Relaxed structures: amorphous Hf53Y47 oxynitride with 22% N

A learned potential made each cell by melting and quenching, and DFT then relaxed it at 0 K.

A cell of the glass, with its volume free (Hf21N14O48Y18), relaxed in r2SCAN+rVV10:
101
Lattice="11.0515 0 0 0 11.0515 0 0 0 11.0515" pbc="T T T"
O 10.95 6.181 0.038
N 7.774 9.326 0.088
O 2.595 5.525 0.44
O 1.271 0.26 0.581
O 8.26 6.26 0.69
N 9.709 1.114 0.774
N 2.296 8.384 0.931
Hf 2.975 10.258 0.89
O 10.136 3.94 1.044
Y 9.745 8.063 1.058
O 5.062 10.458 1.165
N 1.673 3.128 1.284
O 5.935 7.3 1.272
Hf 8.553 2.696 1.573
Hf 0.847 5.03 1.623
Y 3.873 6.894 1.801
Hf 5.319 1.348 1.905
O 7.28 0.886 2.025
O 4.348 3.131 2.038
Y 6.681 9.267 2.054
Hf 11.02 0.506 2.182
Hf 7.236 6.006 2.525
O 3.386 0.604 2.599
N 7.191 3.949 2.58
O 10.699 6.462 2.641
N 10.739 9.676 2.569
O 8.252 7.913 2.698
Hf 2.522 2.477 3.003
O 2.171 6.126 2.972
Y 1.258 8.267 3.177
O 9.548 2.075 3.431
O 3.753 8.449 3.507
N 5.331 5.937 3.565
Hf 5.449 3.85 3.797
O 0.694 4.179 3.768
O 1.042 1.296 3.879
O 5.675 1.566 3.974
Y 7.827 0.879 4.235
N 3.464 3.545 4.49
O 8.324 6.064 4.459
Hf 10.374 5.86 4.569
N 6.456 9.044 4.566
Hf 2.495 5.21 4.679
Hf 8.445 8.25 4.708
Y 3.707 10.481 4.66
O 8.983 10.182 4.843
Hf 5.059 7.472 5.025
O 1.714 9.59 4.971
Hf 10.856 2.693 5.054
N 10.606 7.864 5.062
Hf 10.895 10.208 5.473
O 6.285 3.682 5.621
O 3.842 1.244 5.931
O 0.961 5.73 5.89
O 3.334 6.561 5.911
O 10.291 1.049 6.058
N 9.885 4.226 6.066
O 7.276 0.858 6.329
O 4.288 9.077 6.272
Hf 5.575 1.978 6.554
O 1.299 3.028 6.621
Y 7.735 5.181 6.645
O 5.857 6.355 6.568
Y 1.448 7.773 6.627
O 8.118 7.848 6.665
Y 6.767 9.685 7.002
O 0.037 9.482 7.295
O 2.331 0.01 7.644
Hf 2.736 1.951 7.604
Hf 0.423 4.683 7.63
Y 8.861 1.51 7.808
Y 4.39 5.245 7.823
O 5.282 0.177 7.929
O 7.478 3.316 7.919
N 4.565 2.969 8.075
O 0.116 6.653 8.195
Hf 3.921 9.611 8.183
Y 9.509 8.176 8.3
O 8.483 10.184 8.297
O 2.286 5.145 8.56
O 2.303 8.413 8.568
N 5.583 8.703 8.948
O 8.352 6.215 8.994
O 10.514 0.811 9.184
O 10.435 3.867 9.171
Y 1.06 10.393 9.287
O 2.128 2.264 9.504
Hf 6.473 2.947 9.613
N 7.552 1.193 9.732
O 5.367 5.06 9.828
Y 1.654 6.923 10.035
O 3.416 10.477 10.05
Y 5.899 10.742 10.095
Y 6.606 7.139 10.198
O 10.476 9.102 10.177
Hf 9.279 5.088 10.431
Hf 8.983 10.827 10.358
Y 0.246 2.328 10.647
Y 3.444 3.542 10.783
O 5.155 1.94 10.938
O 7.886 3.679 10.866

A cell of the glass, with its volume free (Hf20N13O49Y19), relaxed in r2SCAN+rVV10:
101
Lattice="11.2249 0 0 0 11.2249 0 0 0 11.2249" pbc="T T T"
N 11.007 8.542 0.237
O 6.855 0.829 0.258
N 4.317 4.609 0.262
O 6.724 3.703 0.506
O 11.149 0.128 0.565
Y 4.505 0.579 0.568
O 2.755 7.174 0.761
N 5.961 7.354 0.844
O 2.715 10.65 0.823
O 9.173 2.095 1.12
O 10.647 4.337 1.187
Y 6.851 9.588 1.217
Y 0.169 2.199 1.381
Hf 2.755 5.174 1.401
Y 8.603 4.165 1.682
O 8.759 10.603 1.691
O 1.794 3.506 2.025
Hf 10.746 9.851 1.981
O 4.253 2.103 2.094
Hf 5.338 3.761 2.097
O 5.253 10.708 2.389
Hf 8.546 1.102 2.747
Y 3.116 9.855 2.918
O 10.628 0.69 3.044
O 6.793 2.089 3.005
O 6.937 4.96 2.96
N 4.017 5.168 2.984
O 1.134 9.189 3.004
Y 5.964 6.959 3.07
O 7.237 8.689 3.214
O 9.86 9.016 3.615
Y 2.737 2.824 3.809
O 9.19 2.854 3.845
Hf 5.263 0.895 3.896
O 4.297 8.156 3.919
O 3.248 0.548 4.073
O 4.96 2.878 4.454
O 8.518 0.191 4.661
Y 7.362 3.867 4.826
O 0.978 2.125 4.887
Hf 8.251 9.288 4.879
Y 3.383 6.205 4.97
Y 0.422 8.606 4.992
Hf 10.401 1.362 5.066
N 5.976 10.929 5.408
O 2.871 4.153 5.581
O 5.528 5.159 5.715
Hf 4.948 9.127 5.732
O 2.744 9.503 5.693
O 1.292 6.585 5.791
O 6.709 8.058 5.757
N 11.177 10.808 5.889
O 9.667 8.227 6.007
Y 2.054 0.48 6.206
Hf 4.697 3.368 6.459
O 8.29 5.217 6.533
O 4.228 7.298 6.624
Hf 7.437 0.797 6.656
O 3.961 1.523 6.707
N 6.715 2.775 6.683
N 9.328 1.979 6.84
O 8.279 10.117 7.019
Y 1.473 4.484 7.154
Y 6.264 6.475 7.316
O 1.163 2.334 7.547
Y 9.876 6.644 7.47
Hf 10.278 9.999 7.472
Y 2.58 8.377 7.697
Hf 8.291 3.629 7.809
O 4.933 9.454 7.773
O 0.301 8.502 7.918
O 3.614 4.048 8.08
O 10.379 4.319 8.252
O 2.376 10.804 8.317
Y 4.44 0.316 8.402
Hf 10.729 1.986 8.503
N 6.816 0.581 8.627
O 2.056 6.272 8.646
N 8.151 7.436 8.673
Y 6.949 9.486 8.793
N 10.557 0.03 9.052
O 6.711 4.333 9.056
N 4.969 6.631 9.495
O 8.736 2.524 9.58
Hf 3.489 5.195 9.619
O 10.7 6.529 9.635
O 2.52 8.639 9.915
O 4.662 1.817 9.994
Hf 6.634 2.178 10.027
Y 1.238 10.491 10.256
O 0.145 2.703 10.352
Hf 10.664 4.607 10.47
Hf 9.146 7.576 10.487
Hf 1.171 7.31 10.558
O 8.193 9.434 10.632
O 5.262 9.81 10.632
Y 9.086 0.343 10.804
O 1.444 5.215 10.848
Hf 6.473 5.579 10.775
Hf 4.387 8.025 10.902
N 8.559 5.737 11.19

A cell of the glass, with its volume free (Hf21N14O48Y18), relaxed in r2SCAN+rVV10:
101
Lattice="11.1106 0 0 0 11.1106 0 0 0 11.1106" pbc="T T T"
Y 6.573 10.701 0.023
O 2.553 7.843 0.078
O 6.264 1.798 0.226
O 8.535 0.32 0.523
O 2.278 5.107 0.547
O 10.313 2.645 0.727
O 4.665 3.739 0.738
N 7.902 4.09 0.68
N 2.401 2.235 0.789
O 10.595 5.509 0.817
O 3.953 10.386 1.38
Hf 2.231 0.361 1.546
O 4.562 6.308 1.544
O 9.423 9.13 1.641
Hf 2.533 6.731 1.747
Hf 10.239 7.34 1.677
Hf 6.348 3.23 1.76
Hf 9.646 4.1 1.825
Y 5.18 8.318 1.814
Hf 3.134 3.428 2.288
O 6.551 9.999 2.271
N 0.849 7.433 2.827
O 6.53 1.629 3.005
N 8.871 6.644 3.079
N 3.893 1.579 3.151
O 3.454 7.996 3.182
O 5.105 4.121 3.25
Hf 5.214 0.004 3.402
O 8.093 3.752 3.369
O 2.607 5.312 3.379
Y 8.199 8.86 3.45
N 1.308 10.934 3.363
O 10.661 4.534 3.63
O 1.809 2.839 3.825
O 10.121 1.695 3.861
O 6.178 7.836 4.067
Hf 1.94 9.067 4.085
Hf 0.901 5.937 4.329
Y 4.617 6.052 4.34
O 10.268 9.314 4.263
Y 8.042 1.732 4.571
Hf 8.683 5.29 4.592
O 3.625 10.287 4.593
Hf 2.533 1.014 4.686
Hf 10.764 0.038 4.854
Y 5.175 2.704 4.935
Hf 0.128 2.995 5.026
O 6.059 0.351 5.181
O 1.673 7.446 5.429
O 10.247 6.23 5.634
O 7.022 5.774 5.685
O 8.154 9.04 5.719
N 0.939 1.431 6.031
O 4.375 4.403 6.032
O 1.229 4.59 5.993
O 1.063 9.88 5.972
Hf 6.6 7.766 6.1
N 9.183 0.477 6.225
O 6.962 2.828 6.189
Y 10.526 8.317 6.191
O 3.783 1.615 6.3
N 9.638 3.648 6.292
O 4.648 7.225 6.338
Y 5.082 0.101 7.431
Y 2.726 3.428 7.426
Hf 10.728 5.065 7.425
Y 2.729 7.632 7.392
Hf 8.809 2.119 7.543
Y 6.091 4.454 7.486
O 6.161 9.259 7.585
Hf 8.211 10.167 7.573
O 8.045 7.477 7.701
O 0.359 7.089 7.948
Y 0.943 0.071 7.959
O 7.166 0.728 8.125
O 10.199 9.484 8.055
O 2.788 9.589 8.388
O 0.963 4.189 8.746
O 2.302 1.705 8.815
O 7.717 3.49 8.841
O 4.45 3.694 8.874
O 2.937 6.196 8.92
N 10.125 1.45 9.021
N 9.749 5.588 9.149
O 6.207 5.915 9.236
Hf 9.564 7.72 9.163
Hf 6.631 8.047 9.386
N 8.128 9.477 9.64
O 4.673 0.053 9.683
Hf 8.007 5.188 10.066
Y 0.978 6.104 10.077
Y 0.775 2.465 10.256
Y 4.179 2.095 10.356
Hf 3.261 9.64 10.364
Y 4.31 5.562 10.487
Y 8.493 2.109 10.614
O 8.058 7.113 10.615
O 10.791 7.963 10.741
N 5.228 8.633 10.671
N 1.45 10.721 10.92
Y 10.139 10.226 10.993

A cell of the glass, with its volume free (Hf21N14O48Y18), relaxed in r2SCAN+rVV10:
101
Lattice="11.2 0 0 0 11.2 0 0 0 11.2" pbc="T T T"
O 5.219 4.281 0.015
Hf 10.551 1.369 0.223
Y 9.166 5.357 0.244
Hf 1.534 10.101 0.186
O 8.678 7.454 0.259
O 5.452 7.405 0.356
O 3.524 0.827 0.464
N 0.48 8.406 0.646
Hf 7.65 0.006 1.022
O 0.016 5.468 1.01
O 2.517 4.134 1.166
N 0.899 0.613 1.425
Hf 4.232 8.692 1.563
N 7.488 4.546 1.651
Y 5.508 5.617 1.676
O 7.628 9.252 1.683
O 9.537 11.085 1.724
O 6.914 1.615 1.817
N 9.929 2.472 1.845
O 3.103 7.031 1.778
Hf 1.164 6.69 2.05
O 2.554 9.83 2.059
Y 9.872 8.964 2.234
Hf 2.732 0.82 2.335
O 5.282 10.244 2.633
O 4.017 2.341 2.926
Hf 8.443 3.365 2.98
O 5.536 7.603 3.013
Hf 10.877 1.153 3.128
Hf 2.763 4.024 3.139
O 0.373 7.982 3.298
Y 5.67 1.043 3.647
O 1.47 2.277 3.641
O 4.424 5.159 3.57
O 1.329 5.299 3.666
Hf 6.779 9.167 3.702
O 9.521 4.767 3.869
O 10.896 10.399 3.916
Hf 1.627 9.515 3.961
O 8.641 8.3 4.08
O 7.467 11.015 4.22
N 2.821 11.162 4.252
N 7.201 2.604 4.512
O 2.936 8.072 4.748
O 9.97 1.938 4.795
Hf 4.766 7.004 4.868
Y 8.508 6.239 5.083
Y 5.501 3.861 5.243
Y 11.17 4.23 5.297
O 6.4 5.862 5.263
O 3.264 3.704 5.383
Hf 2.724 1.663 5.471
N 5.76 8.731 5.516
Hf 8.286 1.195 5.576
O 10.998 6.959 5.651
N 4.763 1.324 5.764
Y 10.094 9.083 5.807
O 1.152 9.385 5.933
Y 4.065 10.157 6.219
Hf 1.745 7.33 6.441
O 3.636 6.182 6.498
O 1.273 2.837 6.591
N 9.318 4.725 6.716
O 8.508 10.451 6.665
O 8.721 7.563 6.928
O 2.423 0.329 6.98
Hf 2.803 4.48 7.344
N 1.075 5.449 7.279
O 5.976 3.886 7.418
Y 7.062 8.859 7.442
N 7.911 1.801 7.558
O 11.021 0.146 7.683
Hf 10.359 6.297 7.656
O 2.965 8.582 7.716
Y 5.492 1.714 7.835
Hf 7.94 3.812 7.874
N 0.166 8.261 8.042
Hf 1.294 9.942 7.951
O 5.152 10.657 8.195
Y 1.247 1.689 8.397
O 3.243 2.769 8.503
Y 9.093 0.112 8.68
O 6.109 7.765 9.072
O 2.98 5.341 9.392
O 8.315 9.369 9.441
Y 4.018 7.366 9.496
O 2.233 11.004 9.512
N 10.395 6.025 9.642
O 8.173 4.056 9.833
O 5.36 1.679 10.055
Y 10.306 8.288 10.078
Hf 4.396 10.919 10.133
O 0.354 2.702 10.191
Y 0.948 4.913 10.302
O 10.897 10.734 10.331
O 8.519 1.076 10.706
Y 3.636 3.068 10.717
Hf 7.038 8.419 10.794
N 3.526 9.164 10.856
O 6.179 10.29 11.01
Y 6.901 2.95 11.187

A cell of the glass, with its volume free (Hf20N13O49Y19), relaxed in r2SCAN+rVV10:
101
Lattice="11.1276 0 0 0 11.1276 0 0 0 11.1276" pbc="T T T"
O 6.532 11.077 0.01
O 3.535 10.009 0.25
O 0.852 0.043 0.504
O 1.501 8.495 0.836
Y 1.681 2.197 0.915
O 9.645 8.963 0.948
Y 7.336 6.432 0.973
Y 9.815 0.425 1.07
Y 4.783 0.65 1.083
Y 4.704 4.235 1.108
O 0.775 5.286 1.248
O 6.428 8.318 1.193
O 3.678 6.23 1.338
Hf 11.033 7.424 1.318
Y 9.932 3.916 1.463
O 9.322 6.187 1.939
Hf 2.189 10.038 2.047
O 10.862 2.067 2.157
O 2.938 0.807 2.363
O 2.839 3.575 2.375
N 6.026 5.485 2.612
O 5.88 10.749 2.732
O 8.342 3.344 2.823
O 5.673 2.422 2.895
Y 7.613 9.222 2.895
Hf 4.51 6.961 3.031
N 3.467 8.887 3.149
N 8.858 0.253 3.208
O 0.62 6.92 3.236
Hf 1.71 5.013 3.271
O 0.73 9.803 3.386
O 10.809 4.456 3.592
Hf 6.901 0.982 3.943
Hf 6.745 4.131 3.891
Hf 9.801 6.287 3.999
Y 3.779 2.402 4.131
N 3.144 6.129 4.245
N 5.978 8.067 4.191
N 9.381 8.383 4.223
Y 9.808 2.595 4.325
Hf 4.86 9.856 4.393
Hf 10.327 10.568 4.393
Y 1.946 8.042 4.842
O 2.004 3.711 5.037
O 6.941 10.42 5.039
N 8.202 5.475 5.15
O 7.701 2.326 5.226
N 4.796 0.743 5.261
N 5.233 3.898 5.29
N 0.384 1.015 5.426
Hf 6.829 6.974 5.63
O 10.773 6.455 5.785
O 3.648 9.444 5.974
Hf 9.677 8.379 6.271
O 10.325 3.549 6.372
Y 3.589 4.969 6.369
O 0.631 8.969 6.445
N 9.589 10.404 6.403
Hf 1.005 2.661 6.566
O 2.519 6.923 6.814
O 7.722 8.248 6.813
Y 6.482 3.073 7.028
O 5.514 6.453 7.025
Hf 4.227 0.174 7.146
Hf 9.676 5.339 7.125
Y 7.534 10.742 7.235
Hf 0.302 10.896 7.248
O 2.681 3.152 7.622
Y 4.175 8.104 7.647
O 2.332 0.094 7.887
O 9.926 7.249 8.01
O 5.475 9.888 7.984
O 7.955 4.747 8.111
O 0.145 1.587 8.184
O 8.003 1.749 8.213
N 5.323 1.49 8.292
Y 1.056 7.53 8.292
O 5.069 4.318 8.421
O 11.024 4.769 8.573
Hf 6.354 5.843 9.03
Y 9.779 2.784 9.063
O 2.68 8.857 9.107
O 0.188 9.828 9.094
O 8.11 10.074 9.245
Hf 3.946 2.76 9.32
O 2.348 6.283 9.563
O 5.085 7.403 9.569
Y 9.513 8.535 9.815
Hf 6.863 1.508 10.007
O 7.694 7.239 9.968
Hf 2.011 10.593 9.957
Y 6.363 9.137 10.176
O 2.872 1.252 10.33
Hf 1.065 4.999 10.347
O 10.964 6.838 10.51
O 2.764 3.86 10.715
O 0.007 3.247 10.794
O 6.271 5.081 10.83
O 8.714 1.976 10.926
N 5.344 2.46 10.923
Y 3.336 7.675 10.945

A cell of the glass, with its volume free (Hf21N14O48Y18), relaxed in r2SCAN+rVV10:
101
Lattice="11.1127 0 0 0 11.1127 0 0 0 11.1127" pbc="T T T"
O 0.527 6.214 0.042
O 1.607 0.736 0.103
O 7.491 2.033 0.269
O 6.042 9.227 0.307
O 8.364 5.615 0.469
Hf 9.745 9.754 0.812
O 10.132 0.996 0.893
Hf 0.551 2.483 0.898
N 2.377 3.616 0.858
Y 6.458 0.162 1.096
Y 6.956 7.426 1.115
Hf 4.148 4.648 1.184
Y 2.22 7.433 1.184
Hf 10.196 6.062 1.436
O 9.086 7.957 1.414
Y 7.531 3.873 1.455
O 4.055 0.945 1.701
N 10.8 4.021 1.965
Y 2.193 10.808 1.973
O 0.049 9.996 2.311
N 8.324 10.537 2.329
N 3.392 5.893 2.564
O 0.865 1.396 2.709
O 5.666 3.824 2.685
N 0.581 6.674 2.708
Hf 1.587 4.755 2.845
O 2.681 8.914 2.882
Hf 9.891 0.6 2.993
O 8.51 2.394 2.959
O 6.309 8.434 2.984
O 8.819 5.386 3.211
O 6.123 0.891 3.493
Hf 4.233 1.798 3.546
N 2.884 3.285 3.722
Hf 9.846 3.765 3.909
Hf 7.941 9.267 3.92
Y 0.201 8.365 3.978
Y 4.457 9.159 4.118
Hf 7.057 2.433 4.422
Y 4.556 5.234 4.418
O 9.135 7.747 4.488
N 2.963 0.502 4.551
O 10.36 1.804 4.628
Hf 1.384 2.077 4.55
O 9.793 10.312 4.574
N 0.615 4.17 4.692
O 6.472 6.238 5.017
O 5.284 3.019 5.2
O 4.084 7.392 5.312
N 8.315 3.904 5.443
Hf 8.399 6.051 5.43
O 6.63 9.584 5.418
O 1.266 7.425 5.693
O 7.71 1.28 5.94
O 3.259 4.849 6.258
Hf 1.042 5.34 6.324
O 1.051 1.162 6.424
O 4.101 9.659 6.388
Y 9.903 0.252 6.492
O 10.257 6.007 6.621
Y 5.944 7.718 6.635
Hf 2.795 0.054 6.756
Hf 2.814 7.87 6.949
Y 6.12 0.002 7
O 4.367 1.317 7.124
Hf 4.355 3.39 7.172
Hf 8.026 2.959 7.295
O 7.76 6.765 7.282
O 9.327 9.514 7.474
O 9.88 2.243 7.562
O 1.067 3.997 7.781
N 1.792 9.501 7.793
Y 10.793 7.859 7.891
N 6.173 4.01 7.95
O 1.607 6.583 8.102
O 4.362 7.148 8.142
Hf 0.673 2.127 8.274
O 6.05 9.409 8.309
O 7.347 1.284 8.454
O 2.352 0.949 8.712
O 10.876 0.357 8.912
N 3.677 3.719 9.11
Y 8.011 8.965 9.108
O 8.378 3.493 9.311
Y 8.126 5.682 9.322
O 9.422 7.345 9.418
Hf 4.905 5.467 9.456
Hf 1.369 10.348 9.695
Hf 6.334 2.69 9.782
Y 1.697 4.993 9.793
O 6.443 7.013 9.932
Y 4.649 8.636 9.921
Y 9.2 1.412 9.984
O 0.163 2.95 10.084
O 5.291 1.058 10.306
O 11.103 9.224 10.527
Y 3.364 1.876 10.574
O 8.416 10.494 10.575
N 3.627 6.215 10.837
O 2.798 9.386 10.95
N 5.869 4.35 10.985
